Relaxed structures: I4/mmm In(101) on Pm-3m KZnF3(100)

5 cells of In(101) on 3 of KZnF3(100), with [1-3-1] along [011]; the film is strained by +3.0% and −0.6% in the plane and −1.9% along its normal. The learned potential PET-MAD placed the film on the substrate, for up to three pairs of terminations. DFT then relaxed up to 6 Å on each side of the interface, with the rest of the substrate held and the rest of the film rigid, and the same atoms of each slab alone.

The interface (F45In25K15Zn15), relaxed in r2SCAN+rVV10:
100
Lattice="4.0344 4.0344 0 -8.0688 4.0344 0 0 0 44.8" pbc="T T F"
F -2.022 2.016 6.671
F 2.012 2.016 6.671
F -2.022 6.05 6.671
K -4.037 4.032 6.84
K -0.003 4.032 6.84
K 4.032 4.032 6.84
Zn -2.021 2.017 8.665
F -0.003 2.014 8.708
Zn 2.013 2.017 8.665
F -6.055 4.034 8.708
F -2.021 4.034 8.708
F 2.014 4.034 8.708
F -4.037 6.049 8.708
F -0.003 6.049 8.708
Zn -2.021 6.051 8.665
F -2.018 2.016 10.694
F 2.016 2.016 10.694
K -4.036 4.03 10.73
K -0.002 4.03 10.73
F -2.018 6.05 10.694
K -4.036 8.065 10.73
F -4.034 2.017 12.71
Zn -2.017 2.017 12.71
F 0 2.017 12.71
Zn 2.017 2.017 12.71
F -6.052 4.034 12.71
F -2.017 4.034 12.71
F 2.017 4.034 12.71
F -4.034 6.052 12.71
Zn -2.017 6.052 12.71
K 0 0 14.727
F -2.017 2.017 14.727
F 2.017 2.017 14.727
K -4.034 4.034 14.727
K 0 4.034 14.727
F -2.017 6.052 14.727
F -4.034 2.017 16.744
Zn -2.017 2.017 16.744
F 0 2.017 16.744
Zn 2.017 2.017 16.744
F -6.052 4.034 16.744
F -2.017 4.034 16.744
F 2.017 4.034 16.744
F -4.034 6.052 16.744
Zn -2.017 6.052 16.744
K 0 0 18.761
F -2.017 2.017 18.761
F 2.017 2.017 18.761
K -4.034 4.034 18.761
K 0 4.034 18.761
F -2.017 6.052 18.761
Zn -2.016 2.015 20.771
F -0.001 2.02 20.773
Zn 2.017 2.017 20.771
F -6.052 4.037 20.773
F -2.018 4.035 20.794
F 2.021 4.03 20.773
F -4.034 6.05 20.793
F 0.002 6.048 20.773
Zn -2.016 6.053 20.778
F -2.019 1.985 22.791
F 1.988 2.009 22.79
K -8.057 4.034 22.795
K -4.038 4.028 22.8
K 0.001 4.039 22.792
F -1.985 6.083 22.802
F -2.02 4.015 24.701
F -4.047 6.048 24.7
Zn -2.005 2.025 24.787
F 0.026 2.055 24.8
F -6.057 4.027 24.839
F 2.059 4.054 24.796
Zn -2.037 6.027 24.811
F -0.005 6.036 24.822
Zn -6.036 6.062 24.788
In -3.672 1.95 27.495
In -0.385 2.756 27.491
In 2.824 3.58 27.508
In -6.045 4.354 27.509
In -2.851 5.157 27.578
In 0.381 1.206 30.225
In -5.269 2.803 30.244
In -2.038 3.606 30.23
In 1.195 4.421 30.221
In -4.463 6.037 30.242
In -1.704 2.007 32.928
In 1.524 2.814 32.928
In -4.125 4.428 32.928
In -0.897 5.234 32.928
In -3.318 7.655 32.928
In -3.562 2.531 35.504
In -0.335 3.338 35.504
In 2.893 4.145 35.504
In -5.983 4.952 35.504
In -2.755 5.758 35.504
In 0.23 1.461 38.182
In -5.418 3.075 38.182
In -2.191 3.881 38.182
In 1.037 4.688 38.182
In -4.611 6.302 38.182

The strained slab of I4/mmm In(101) alone (In25), relaxed in r2SCAN+rVV10:
25
Lattice="4.0344 4.0344 0 -8.0688 4.0344 0 0 0 24" pbc="T T F"
In -3.522 2.148 6.623
In -0.295 2.955 6.623
In 2.933 3.762 6.623
In -5.943 4.569 6.623
In -2.715 5.376 6.623
In 0.363 1.161 9.309
In -5.286 2.775 9.309
In -2.058 3.582 9.309
In 1.169 4.389 9.309
In -4.479 6.003 9.309
In -1.554 1.75 11.986
In 1.674 2.557 11.986
In -3.974 4.171 11.986
In -0.747 4.978 11.986
In -3.167 7.398 11.986
In -3.412 2.274 14.561
In -0.184 3.081 14.561
In 3.043 3.888 14.561
In -5.832 4.695 14.561
In -2.605 5.502 14.561
In 0.38 1.204 17.24
In -5.268 2.818 17.24
In -2.04 3.625 17.24
In 1.187 4.432 17.24
In -4.461 6.045 17.24

The interface (F45In25K15Zn15), relaxed in r2SCAN+rVV10:
100
Lattice="4.0344 4.0344 0 -8.0688 4.0344 0 0 0 44.8" pbc="T T F"
F -4.041 2.02 6.547
F -0.006 2.02 6.547
F -6.061 4.033 6.545
F -2.027 4.033 6.545
F 2.008 4.033 6.545
F -4.041 6.055 6.547
Zn -2.025 2.018 6.613
Zn 2.01 2.018 6.613
Zn -2.025 6.052 6.613
K -4.039 4.034 8.531
K -0.005 4.034 8.531
K 4.029 4.034 8.531
F -2.021 2.017 8.599
F 2.013 2.017 8.599
F -2.021 6.051 8.599
Zn -2.021 2.019 10.614
F -0.004 2.017 10.609
Zn 2.013 2.019 10.614
F -6.056 4.036 10.611
F -2.022 4.036 10.611
F 2.013 4.036 10.611
F -4.038 6.051 10.609
Zn -2.021 6.053 10.614
F -0.004 6.051 10.609
K 0 0 12.624
F -2.017 2.017 12.624
F 2.017 2.017 12.624
K -4.034 4.034 12.624
K 0 4.034 12.624
F -2.017 6.052 12.624
F -4.034 2.017 14.641
Zn -2.017 2.017 14.641
F 0 2.017 14.641
Zn 2.017 2.017 14.641
F -6.052 4.034 14.641
F -2.017 4.034 14.641
F 2.017 4.034 14.641
F -4.034 6.052 14.641
Zn -2.017 6.052 14.641
K 0 0 16.659
F -2.017 2.017 16.659
F 2.017 2.017 16.659
K -4.034 4.034 16.659
K 0 4.034 16.659
F -2.017 6.052 16.659
F -4.034 2.017 18.676
Zn -2.017 2.017 18.676
F 0 2.017 18.676
Zn 2.017 2.017 18.676
F -6.052 4.034 18.676
F -2.017 4.034 18.676
F 2.017 4.034 18.676
F -4.034 6.052 18.676
Zn -2.017 6.052 18.676
F -2.027 2.028 20.692
F 2.018 2.018 20.687
K -8.068 4.034 20.66
K -4.032 4.034 20.656
K 0.001 4.032 20.657
F -2.003 6.037 20.69
F -4.03 2.015 22.701
Zn -2.017 2.019 22.722
F -0.009 2.015 22.666
F -6.05 4.022 22.663
F -2.014 4.033 22.703
F 2.021 4.046 22.668
F -4.02 6.049 22.664
Zn -2.011 6.048 22.72
Zn -6.049 6.05 22.707
K 0.031 4.005 24.526
K -4.058 4.058 24.524
K -4.029 8.063 24.546
F -2.018 2.022 24.735
F -6.047 6.046 24.667
F -2.01 6.048 24.734
In -2.316 2.318 27.473
In -1.726 5.746 27.472
In 0.833 3.206 27.944
In -4.904 4.89 27.925
In -0.015 0.009 28.107
In -4.169 3.067 30.396
In -1.027 3.968 30.414
In -3.304 6.291 30.541
In 1.481 1.562 30.607
In 2.193 4.843 30.555
In -0.552 2.322 33.19
In 2.676 3.129 33.19
In -6.2 3.936 33.19
In -2.972 4.743 33.19
In 0.255 5.55 33.19
In 0.011 0.426 35.765
In -2.41 2.847 35.765
In 0.818 3.653 35.765
In -4.83 5.267 35.765
In -1.603 6.074 35.765
In -1.845 0.97 38.444
In 1.382 1.776 38.444
In -4.266 3.39 38.444
In -1.038 4.197 38.444
In -3.459 6.618 38.444
